Relaxed surfaces of Zr3TlB5 (R-3m)

Miller indices refer to the conventional cell with roughly a = 3.2 Å, c = 76.6 Å. A slab's termination, or an adsorbate's site, needn't be the most stable one. Unless it was free, the lattice is the bulk crystal's, which may come from another functional.

A (01-12) slab (40 B, 8 Tl and 24 Zr atoms), relaxed in r2SCAN with the first 32 atoms held:
72
Lattice="3.1991 0 0 0 25.599 0 0 0 27.9943" pbc="T T F"
B 0 25.067 11.694
B 0 2.99 11.949
Zr 1.6 16.26 11.983
B 0 6.517 12.204
Zr 1.6 19.709 12.233
Tl 0 10.752 12.511
Zr 1.6 23.246 12.489
Zr 1.6 1.153 12.742
Tl 0 13.647 12.72
Zr 1.6 4.691 12.998
B 0 17.883 13.027
Zr 1.6 8.139 13.248
B 0 21.41 13.282
B 0 24.932 13.537
B 0 2.856 13.791
B 1.6 17.811 13.947
B 0 6.389 14.047
B 1.6 21.343 14.203
B 1.6 24.867 14.458
B 1.6 2.79 14.713
Zr 0 16.06 14.747
B 1.6 6.317 14.968
Zr 0 19.509 14.996
Tl 1.6 10.552 15.274
Zr 0 23.047 15.252
Zr 0 0.953 15.506
Tl 1.6 13.447 15.483
Zr 0 4.491 15.761
B 1.6 17.683 15.79
Zr 0 7.939 16.011
B 1.6 21.21 16.045
B 1.6 24.732 16.3
B 0 18.314 7.881
B 1.6 18.266 8.382
B 0 3.223 8.649
B 1.6 3.187 9.152
Zr 0 16.477 9.219
Tl 1.6 13.79 9.388
Tl 1.6 10.817 9.498
Zr 0 19.952 9.518
Zr 0 23.442 9.837
Zr 0 1.342 10.024
Zr 0 4.89 10.286
B 1.6 18.098 10.271
Zr 0 8.313 10.521
B 1.6 21.647 10.562
B 1.6 25.109 10.806
B 1.6 3.048 11.033
B 0 18.031 11.172
B 1.6 6.581 11.323
B 0 21.563 11.445
B 1.6 2.664 16.538
B 0 17.605 16.665
B 1.6 6.175 16.821
B 0 21.121 16.957
B 0 24.69 17.215
B 0 2.597 17.415
Zr 1.6 15.88 17.472
B 0 6.115 17.725
Zr 1.6 19.271 17.695
Zr 1.6 22.841 18.013
Zr 1.6 0.802 18.203
Zr 1.6 4.268 18.466
Tl 0 13.38 18.494
Tl 0 10.414 18.607
Zr 1.6 7.732 18.777
B 0 20.936 18.851
B 0 24.604 19.114
B 1.6 20.923 19.362
B 0 5.947 19.614
B 1.6 24.541 19.621
B 1.6 5.899 20.116

A (01-15) slab (40 B, 8 Tl and 24 Zr atoms), relaxed in r2SCAN with the first 28 atoms held:
72
Lattice="3.1991 0 0 1.5996 25.9464 0 0 0 25.3448" pbc="T T F"
Zr 3.199 3.247 10.89
B 3.199 23.809 10.855
Tl 1.6 9.326 11.051
Zr 3.199 14.859 11.113
B 1.6 20.17 11.135
B 1.6 1.339 11.483
Zr 3.199 6.65 11.505
Tl 1.6 12.183 11.568
Zr 3.199 18.262 11.728
B 1.6 23.646 11.764
B 1.6 4.824 12.114
B 1.6 16.362 12.323
B 3.199 1.175 12.392
Zr 3.199 21.752 12.36
B 3.199 4.654 13.021
B 1.6 19.841 12.953
Zr 3.199 25.21 12.985
B 3.199 16.192 13.231
Zr 1.6 2.754 13.616
B 1.6 23.316 13.581
Tl 3.199 8.833 13.777
Zr 1.6 14.366 13.839
B 3.199 19.677 13.861
B 3.199 0.846 14.21
Zr 1.6 6.157 14.232
Tl 3.199 11.69 14.294
Zr 1.6 17.768 14.455
B 3.199 23.153 14.49
Zr 1.6 0.217 7.651
B 3.199 5.496 7.732
B 1.6 20.799 7.869
B 3.199 17.109 7.982
Tl 3.199 9.763 8.074
Zr 1.6 3.781 8.161
Zr 1.6 15.497 8.305
B 3.199 20.685 8.341
B 1.6 24.473 8.257
Tl 3.199 12.739 8.481
Zr 1.6 6.998 8.571
B 3.199 1.814 8.797
Zr 1.6 18.652 8.943
B 3.199 24.207 9.023
B 3.199 5.29 9.449
Zr 1.6 22.326 9.636
B 1.6 1.662 9.668
B 3.199 16.831 9.681
B 3.199 20.326 10.212
B 1.6 5.137 10.314
Zr 1.6 25.739 10.329
B 1.6 16.665 10.544
B 3.199 4.351 14.801
B 3.199 15.879 15.03
Zr 1.6 21.223 15.016
B 1.6 0.69 15.132
B 1.6 4.185 15.664
B 3.199 19.353 15.677
Zr 1.6 24.636 15.708
B 1.6 15.726 15.896
B 3.199 22.755 16.321
Zr 3.199 2.364 16.401
B 1.6 19.202 16.548
Zr 3.199 14.017 16.774
Tl 1.6 8.277 16.864
B 1.6 0.33 17.004
Zr 3.199 5.519 17.04
B 1.6 22.49 17.087
Zr 3.199 17.235 17.183
Tl 1.6 11.253 17.271
B 1.6 3.907 17.363
B 3.199 0.217 17.476
B 1.6 15.52 17.612
Zr 3.199 20.799 17.694
